Relaxed structures: Fe(110) on TaN(11−20) (ε-TaN structure)

The metal film is strained to fit the substrate, and the learned potential PET-MAD placed it. DFT then relaxed the substrate's upper half and the film's two nearest planes, with the rest of the film rigid.

The substrate's slab alone (36 N and 36 Ta atoms), relaxed in r2SCAN+rVV10:
72
Lattice="0 -8.7128 0 8.9876 -2.9043 0 0 0 27.4059" pbc="T T F"
N 1.724 -8.713 5.5
N 7.26 -8.713 5.5
N 1.724 -5.809 5.5
N 7.26 -5.808 5.5
N 1.724 -2.905 5.5
N 7.26 -2.904 5.5
Ta 6.163 -10.165 6.363
Ta 2.821 -7.261 6.363
Ta 6.163 -7.261 6.363
Ta 2.821 -4.357 6.363
Ta 6.163 -4.356 6.363
Ta 2.821 -1.453 6.363
N 4.492 -8.713 6.464
Ta 8.986 -8.713 6.491
N 4.492 -5.809 6.464
Ta 8.986 -5.808 6.491
N 4.492 -2.904 6.464
Ta 8.986 -2.904 6.491
Ta 4.494 -8.713 8.682
Ta 4.494 -5.809 8.682
Ta 4.494 -2.904 8.682
Ta 7.447 -10.165 8.845
Ta 1.539 -7.261 8.846
Ta 7.447 -7.261 8.845
Ta 1.539 -4.357 8.846
Ta 7.447 -4.357 8.845
Ta 1.539 -1.452 8.846
N -0.001 -5.809 9.249
N -0.001 -2.905 9.249
N -0.001 0 9.249
N 2.729 -8.713 9.819
N 6.259 -8.713 9.819
N 2.729 -5.809 9.819
N 6.259 -5.809 9.819
N 2.729 -2.904 9.819
N 6.259 -2.904 9.819
Ta 0 -5.809 11.342
Ta 0.001 -2.904 11.342
Ta 0 0 11.342
Ta 5.989 -10.165 11.4
Ta 2.999 -7.261 11.4
Ta 5.989 -7.261 11.4
Ta 2.999 -4.356 11.4
Ta 5.989 -4.356 11.4
Ta 2.999 -1.452 11.4
N 4.494 -8.713 12.217
N 4.494 -5.808 12.217
N 4.494 -2.904 12.217
N 1.741 -8.713 12.347
N 7.248 -8.713 12.347
N 1.741 -5.808 12.347
N 7.248 -5.808 12.347
N 1.741 -2.904 12.347
N 7.248 -2.904 12.347
Ta 4.495 -10.164 14.007
Ta 7.459 -10.165 13.952
Ta 1.53 -7.26 13.952
Ta 4.495 -7.26 14.007
Ta 7.459 -7.26 13.952
Ta 1.53 -4.356 13.952
Ta 4.495 -4.356 14.007
Ta 7.459 -4.356 13.952
Ta 1.53 -1.452 13.952
N 0.001 -5.808 14.489
N 0.001 -2.904 14.489
N 0.001 0 14.489
N 3.004 -8.712 14.607
N 5.985 -8.712 14.607
N 3.004 -5.808 14.607
N 5.985 -5.808 14.607
N 3.004 -2.904 14.607
N 5.985 -2.904 14.607

The strained film alone (52 Fe atoms), relaxed in r2SCAN+rVV10:
52
Lattice="0 -8.7128 0 8.9876 -2.9043 0 0 0 27.4059" pbc="T T F"
Fe 7.968 -10.913 16.883
Fe 5.894 -9.572 16.883
Fe 8.659 -8.456 16.883
Fe 3.82 -8.232 16.883
Fe 6.585 -7.115 16.883
Fe 1.746 -6.892 16.883
Fe 4.511 -5.775 16.883
Fe 7.277 -4.658 16.883
Fe 2.437 -4.434 16.883
Fe 5.203 -3.317 16.883
Fe 0.363 -3.094 16.883
Fe 3.129 -1.977 16.883
Fe 1.054 -0.636 16.883
Fe 4.505 -10.124 18.807
Fe 7.27 -9.007 18.807
Fe 2.431 -8.783 18.807
Fe 5.196 -7.666 18.807
Fe 0.357 -7.443 18.807
Fe 7.962 -6.549 18.807
Fe 3.122 -6.326 18.807
Fe 5.888 -5.209 18.807
Fe 1.048 -4.985 18.807
Fe 8.653 -4.092 18.807
Fe 3.814 -3.869 18.807
Fe 6.579 -2.751 18.807
Fe 1.739 -2.528 18.807
Fe 7.947 -10.876 20.797
Fe 5.873 -9.536 20.797
Fe 8.638 -8.419 20.797
Fe 3.799 -8.195 20.797
Fe 6.564 -7.078 20.797
Fe 1.725 -6.855 20.797
Fe 4.49 -5.738 20.797
Fe 7.256 -4.621 20.797
Fe 2.416 -4.397 20.797
Fe 5.182 -3.28 20.797
Fe 0.342 -3.057 20.797
Fe 3.108 -1.94 20.797
Fe 1.033 -0.6 20.797
Fe 4.49 -10.094 22.815
Fe 7.256 -8.977 22.815
Fe 2.416 -8.754 22.815
Fe 5.182 -7.637 22.815
Fe 0.342 -7.413 22.815
Fe 7.947 -6.52 22.815
Fe 3.108 -6.296 22.815
Fe 5.873 -5.179 22.815
Fe 1.033 -4.956 22.815
Fe 8.638 -4.062 22.815
Fe 3.799 -3.839 22.815
Fe 6.564 -2.722 22.815
Fe 1.725 -2.498 22.815
